Relaxed crystal structures

CoNiIr3In2 (P63/mmc), relaxed in r2SCAN:
{"group": "P6_3/mmc", "cell": {"a": 4.088, "c": 16.105}, "sites": [["Co", "2c", "1/3", "2/3", 0.25], ["Ni", "2d", "1/3", "2/3", 0.75], ["Ir", "2a", 0, 0, 0], ["Ir", "4e", 0, 0, 0.1697], ["In", "4f", "1/3", "2/3", 0.0809]]}

CoNiIr3In2 (Aem2), relaxed in r2SCAN:
{"group": "Aem2", "cell": {"a": 4.506, "b": 4.341, "c": 21.304}, "sites": [["Co", "4c", 0.1806, 0.25, 0], ["Ni", "4c", 0.1785, 0.25, 0.115], ["Ir", "4c", 0.2486, 0.25, 0.2708], ["Ir", "4c", 0.2731, 0.25, 0.4301], ["Ir", "4c", 0.3253, 0.25, 0.5572], ["In", "4c", 0.2427, 0.25, 0.8509], ["In", "4c", 0.265, 0.25, 0.6906]]}

CoNiIr3In2 (P3), relaxed in r2SCAN:
{"group": "P3", "cell": {"a": 4.547, "c": 19.374}, "sites": [["In", "1b", "1/3", "2/3", 0.0496], ["Ir", "1c", "2/3", "1/3", 0.0946], ["In", "1a", 0, 0, 0.1387], ["In", "1c", "2/3", "1/3", 0.2384], ["Ir", "1a", 0, 0, 0.2823], ["Ni", "1b", "1/3", "2/3", 0.2861], ["Co", "3d", 0.3386, 0.0065, 0.3862], ["Ni", "1a", 0, 0, 0.4904], ["Ir", "1b", "1/3", "2/3", 0.4918], ["Ir", "1c", "2/3", "1/3", 0.4932], ["Ir", "3d", 0.3284, -0.0054, 0.6077], ["Ni", "1c", "2/3", "1/3", 0.7116], ["Ir", "1a", 0, 0, 0.7222], ["In", "1b", "1/3", "2/3", 0.7637], ["In", "1a", 0, 0, 0.8623], ["Ir", "1b", "1/3", "2/3", 0.9094], ["In", "1c", "2/3", "1/3", 0.9534]]}

CoNiIr3In2 (P1), relaxed in r2SCAN:
{"group": "P1", "cell": {"a": 4.507, "b": 4.509, "c": 58.694, "alpha": 89.85, "beta": 90.58, "gamma": 119.95}, "sites": [["In", "1a", 0.3333, 0.6667, 0.0158], ["Ir", "1a", 0.6691, 0.3339, 0.0312], ["In", "1a", 0.0047, 0.0009, 0.0465], ["In", "1a", 0.6758, 0.3357, 0.078], ["Ir", "1a", 0.0114, 0.0028, 0.0934], ["In", "1a", 0.3472, 0.67, 0.1087], ["In", "1a", 0.0193, 0.0049, 0.1402], ["Ir", "1a", 0.3552, 0.6721, 0.1556], ["In", "1a", 0.6905, 0.3391, 0.1708], ["In", "1a", 0.3602, 0.6729, 0.2024], ["Ir", "1a", 0.6952, 0.3396, 0.2173], ["In", "1a", 0.0316, 0.0069, 0.2335], ["In", "1a", 0.6998, 0.3413, 0.2653], ["Ir", "1a", 0.037, 0.0066, 0.2801], ["Ni", "1a", 0.3647, 0.6786, 0.2825], ["Co", "1a", 0.3556, -0.0023, 0.3182], ["Ir", "1a", 0.6938, 0.6631, 0.3171], ["Ir", "1a", 0.026, 0.3343, 0.3175], ["Ir", "1a", 0.6929, 0.0047, 0.3537], ["Co", "1a", 0.0317, 0.6792, 0.3534], ["Ni", "1a", 0.3579, 0.3361, 0.3535], ["Ni", "1a", 0.0188, 0.0028, 0.3904], ["Ir", "1a", 0.3494, 0.6663, 0.3905], ["Ir", "1a", 0.6864, 0.3391, 0.3901], ["Ir", "1a", 0.3473, 0.0032, 0.4269], ["Ni", "1a", 0.6817, 0.6733, 0.4269], ["Co", "1a", 0.0115, 0.3317, 0.4272], ["Co", "1a", 0.681, 0.014, 0.4633], ["Ir", "1a", 0.0132, 0.6779, 0.4634], ["Ir", "1a", 0.3486, 0.3503, 0.4635], ["Ir", "1a", 0.0134, 0.0236, 0.5], ["Co", "1a", 0.3497, 0.6957, 0.5], ["Ni", "1a", 0.6781, 0.3529, 0.5], ["Co", "1a", 0.3384, 0.0173, 0.5368], ["Ir", "1a", 0.6698, 0.6813, 0.5367], ["Ir", "1a", 0.0072, 0.3537, 0.5365], ["Ir", "1a", 0.663, 0.0099, 0.5732], ["Ni", "1a", -0.0015, 0.6799, 0.5731], ["Co", "1a", 0.3274, 0.3371, 0.5729], ["Ni", "1a", -0.0075, 0.014, 0.6097], ["Ir", "1a", 0.3253, 0.6784, 0.6096], ["Ir", "1a", 0.6605, 0.3512, 0.6098], ["Ir", "1a", 0.3225, 0.0154, 0.6463], ["Co", "1a", 0.6573, 0.6874, 0.6468], ["Ni", "1a", -0.0133, 0.3448, 0.6462], ["Co", "1a", 0.6446, -0.0002, 0.6822], ["Ir", "1a", -0.0209, 0.6686, 0.6828], ["Ir", "1a", 0.3081, 0.3391, 0.6827], ["Ni", "1a", 0.6309, 0.3171, 0.7173], ["Ir", "1a", -0.042, -0.0108, 0.72], ["In", "1a", 0.2956, 0.6541, 0.7349], ["In", "1a", -0.0382, -0.0103, 0.7666], ["Ir", "1a", 0.2977, 0.657, 0.7828], ["In", "1a", 0.633, 0.3238, 0.7978], ["In", "1a", 0.304, 0.6586, 0.8294], ["Ir", "1a", 0.6395, 0.3257, 0.8446], ["In", "1a", -0.0247, -0.007, 0.86], ["In", "1a", 0.6473, 0.3282, 0.8914], ["Ir", "1a", -0.0169, -0.0046, 0.9068], ["In", "1a", 0.3187, 0.6624, 0.9222], ["In", "1a", -0.0102, -0.0027, 0.9536], ["Ir", "1a", 0.3254, 0.6643, 0.969], ["In", "1a", 0.6613, 0.3315, 0.9843]]}

CoNiIr3In2 (Pm), relaxed in r2SCAN:
{"group": "Pm", "cell": {"a": 4.567, "b": 4.304, "c": 63.125, "beta": 92.07}, "sites": [["In", "1a", 0.25, 0, 0], ["In", "1b", 0.7873, 0.5, -0.0002], ["In", "1a", 0.282, 0, 0.0522], ["In", "1b", 0.7858, 0.5, 0.0534], ["In", "1a", 0.3113, 0, 0.1046], ["In", "1b", 0.8094, 0.5, 0.1027], ["In", "1a", 0.3362, 0, 0.154], ["In", "1b", 0.8371, 0.5, 0.1558], ["In", "1a", 0.3624, 0, 0.2071], ["In", "1b", 0.8616, 0.5, 0.2053], ["In", "1a", 0.3872, 0, 0.2565], ["In", "1b", 0.8881, 0.5, 0.2584], ["In", "1a", 0.4134, 0, 0.3096], ["In", "1b", 0.9127, 0.5, 0.3077], ["In", "1a", 0.438, 0, 0.359], ["In", "1b", 0.9388, 0.5, 0.3608], ["In", "1a", 0.4646, 0, 0.4122], ["In", "1b", 0.9634, 0.5, 0.4103], ["In", "1a", 0.4887, 0, 0.4616], ["In", "1b", 0.9871, 0.5, 0.4633], ["In", "1a", 0.4827, 0, 0.5145], ["In", "1b", 0.0165, 0.5, 0.5124], ["Ir", "1a", 0.7677, 0, 0.0259], ["Ni", "1b", 0.2848, 0.5, 0.0268], ["Ir", "1b", 0.2965, 0.5, 0.0778], ["Ir", "1a", 0.824, 0, 0.1294], ["Ir", "1b", 0.3493, 0.5, 0.1805], ["Ir", "1a", 0.8748, 0, 0.2318], ["Ir", "1b", 0.4004, 0.5, 0.2831], ["Ir", "1a", 0.9257, 0, 0.3343], ["Ir", "1b", 0.4509, 0.5, 0.3856], ["Ir", "1a", 0.9773, 0, 0.4367], ["Ir", "1b", 0.4977, 0.5, 0.4884], ["Ir", "1a", 0.9796, 0, 0.5407], ["Ni", "1b", 0.6334, 0.5, 0.5413], ["Ir", "1a", 0.4817, 0, 0.5606], ["Co", "1b", 0.1519, 0.5, 0.5603], ["Ni", "1a", 0.9954, 0, 0.5817], ["Ir", "1b", 0.671, 0.5, 0.5815], ["Co", "1a", 0.5123, 0, 0.6015], ["Ir", "1b", 0.1808, 0.5, 0.6015], ["Ir", "1a", 1.0159, 0, 0.6224], ["Ni", "1b", 0.6873, 0.5, 0.6226], ["Ir", "1a", 0.5255, 0, 0.6426], ["Co", "1b", 0.1917, 0.5, 0.6426], ["Ni", "1a", 1.0386, 0, 0.6634], ["Ir", "1b", 0.7105, 0.5, 0.6635], ["Co", "1a", 0.5536, 0, 0.6839], ["Ir", "1b", 0.2207, 0.5, 0.6838], ["Ir", "1a", 0.0536, 0, 0.704], ["Ni", "1b", 0.727, 0.5, 0.7048], ["Ir", "1a", 0.5616, 0, 0.725], ["Co", "1b", 0.2353, 0.5, 0.7252], ["Ir", "1a", 0.0777, 0, 0.7465], ["Ir", "1b", 0.742, 0.5, 0.7462], ["Co", "1a", 0.591, 0, 0.768], ["Ir", "1b", 0.2601, 0.5, 0.768], ["Ir", "1a", 0.0971, 0, 0.789], ["Co", "1b", 0.7667, 0.5, 0.7882], ["Ir", "1a", 0.6077, 0, 0.8096], ["Ni", "1b", 0.282, 0.5, 0.809], ["Co", "1a", 0.1272, 0, 0.8298], ["Ir", "1b", 0.7969, 0.5, 0.8298], ["Ni", "1a", 0.6349, 0, 0.8503], ["Ir", "1b", 0.3062, 0.5, 0.8502], ["Ir", "1a", 0.1428, 0, 0.8711], ["Co", "1b", 0.8088, 0.5, 0.8711], ["Ir", "1a", 0.6532, 0, 0.8913], ["Ni", "1b", 0.325, 0.5, 0.8912], ["Co", "1a", 0.1712, 0, 0.9122], ["Ir", "1b", 0.8378, 0.5, 0.9122], ["Ni", "1a", 0.6742, 0, 0.9323], ["Ir", "1b", 0.3477, 0.5, 0.932], ["Ir", "1a", 0.1823, 0, 0.953], ["Co", "1b", 0.8528, 0.5, 0.9532], ["Ir", "1a", 0.6993, 0, 0.9729], ["Ni", "1b", 0.3488, 0.5, 0.9722]]}

CoNiIr3In2 (Cm), relaxed in r2SCAN:
{"group": "Cm", "cell": {"a": 8.72, "b": 3.85, "c": 6.281, "beta": 98.69}, "sites": [["In", "2a", 0, 0, 0], ["Ni", "2a", 0.7195, 0, 0.1564], ["Ir", "2a", 0.4156, 0, 0.2902], ["In", "2a", 0.1381, 0, 0.4483], ["Ir", "2a", 0.8545, 0, 0.5822], ["Co", "2a", 0.5715, 0, 0.7251], ["Ir", "2a", 0.2817, 0, 0.8726]]}

CoNiIr3In2 (P1), relaxed in r2SCAN:
{"group": "P1", "cell": {"a": 4.548, "b": 4.547, "c": 57.975, "alpha": 90.02, "beta": 89.89, "gamma": 119.98}, "sites": [["In", "1a", 0.3333, 0.6667, 0.0158], ["Ir", "1a", 0.6663, 0.3332, 0.0309], ["In", "1a", -0.0008, -0.0002, 0.046], ["In", "1a", 0.6645, 0.333, 0.0781], ["Ir", "1a", -0.0025, -0.0003, 0.0933], ["In", "1a", 0.3304, 0.6662, 0.1083], ["In", "1a", -0.004, -0.0009, 0.1406], ["Ir", "1a", 0.3289, 0.6656, 0.1555], ["In", "1a", 0.6618, 0.3321, 0.1708], ["In", "1a", 0.3273, 0.6653, 0.2027], ["Ir", "1a", 0.6602, 0.3319, 0.2179], ["In", "1a", -0.0068, -0.0016, 0.2329], ["In", "1a", 0.659, 0.331, 0.2661], ["Ir", "1a", -0.008, -0.0025, 0.2806], ["Ni", "1a", 0.3249, 0.664, 0.2818], ["Co", "1a", 0.3354, 0.0045, 0.3151], ["Co", "1a", 0.6529, 0.6531, 0.3151], ["Co", "1a", -0.017, 0.3349, 0.3151], ["Ir", "1a", -0.0108, -0.0027, 0.3512], ["Ir", "1a", 0.3224, 0.6638, 0.3513], ["Ir", "1a", 0.6558, 0.3307, 0.3514], ["Co", "1a", 0.3205, -0.0034, 0.3877], ["Co", "1a", 0.6559, 0.6653, 0.3878], ["Co", "1a", -0.0114, 0.3295, 0.3878], ["Ir", "1a", -0.0128, -0.0034, 0.4243], ["Ir", "1a", 0.3204, 0.6634, 0.4242], ["Ir", "1a", 0.6536, 0.3298, 0.4243], ["Co", "1a", 0.3181, -0.0045, 0.4606], ["Co", "1a", 0.6524, 0.6641, 0.4605], ["Co", "1a", -0.0145, 0.3287, 0.4605], ["Ir", "1a", -0.0153, -0.004, 0.4969], ["Ir", "1a", 0.3167, 0.6616, 0.4969], ["Ir", "1a", 0.6517, 0.331, 0.4964], ["Ir", "1a", 0.6536, -0.0047, 0.5346], ["Ni", "1a", -0.0113, 0.6625, 0.5346], ["Ni", "1a", 0.3222, 0.3267, 0.5343], ["Ni", "1a", 0.3235, -0.0112, 0.5711], ["Ir", "1a", 0.6539, 0.6568, 0.5713], ["Ir", "1a", -0.0055, 0.3269, 0.5711], ["Ir", "1a", -0.0021, -0.015, 0.6087], ["Ni", "1a", 0.3328, 0.6539, 0.6092], ["Ir", "1a", 0.6622, 0.3141, 0.6089], ["Ni", "1a", 0.6726, -0.013, 0.6464], ["Ir", "1a", 0.0099, 0.6567, 0.6464], ["Ir", "1a", 0.3387, 0.3236, 0.6468], ["Ir", "1a", 0.3483, -0.0004, 0.6833], ["Ni", "1a", 0.6759, 0.6745, 0.6828], ["Ni", "1a", 0.0107, 0.3348, 0.6833], ["Ni", "1a", 0.6841, 0.3414, 0.7171], ["Ir", "1a", 0.0092, 0.0047, 0.7193], ["In", "1a", 0.3453, 0.6715, 0.7331], ["In", "1a", 0.0082, 0.003, 0.7661], ["Ir", "1a", 0.341, 0.6691, 0.7817], ["In", "1a", 0.6741, 0.3359, 0.7966], ["In", "1a", 0.3386, 0.6691, 0.8288], ["Ir", "1a", 0.6713, 0.3357, 0.8438], ["In", "1a", 0.0044, 0.0022, 0.8588], ["In", "1a", 0.6706, 0.3348, 0.891], ["Ir", "1a", 0.0037, 0.0013, 0.9061], ["In", "1a", 0.3366, 0.6679, 0.9213], ["In", "1a", 0.0018, 0.0011, 0.9534], ["Ir", "1a", 0.3347, 0.6677, 0.9685], ["In", "1a", 0.6677, 0.3342, 0.9836]]}

CoNiIr3In2 (P-1), relaxed in r2SCAN:
{"group": "P-1", "cell": {"a": 5.349, "b": 5.406, "c": 17.554, "alpha": 89.57, "beta": 89.29, "gamma": 60.9}, "sites": [["Co", "2i", 0.0763, 0.0858, 0.0558], ["Co", "2i", 0.4149, 0.4236, 0.944], ["Ni", "2i", 0.0884, 0.5841, 0.8227], ["Ni", "2i", 0.4177, 0.4168, 0.4382], ["Ir", "2i", 0.0892, 0.0805, 0.5607], ["Ir", "2i", 0.0795, 0.5838, 0.0614], ["Ir", "2i", 0.0856, 0.5844, 0.5594], ["Ir", "2i", 0.085, 0.0799, 0.8197], ["Ir", "2i", 0.4133, 0.4191, 0.1814], ["Ir", "2i", 0.419, 0.9142, 0.9404], ["In", "2i", 0.0789, 0.5865, 0.3101], ["In", "2i", 0.2547, 0.7482, 0.6905], ["In", "2i", 0.4136, 0.9161, 0.1959], ["In", "2i", 0.4168, 0.9113, 0.4221]]}
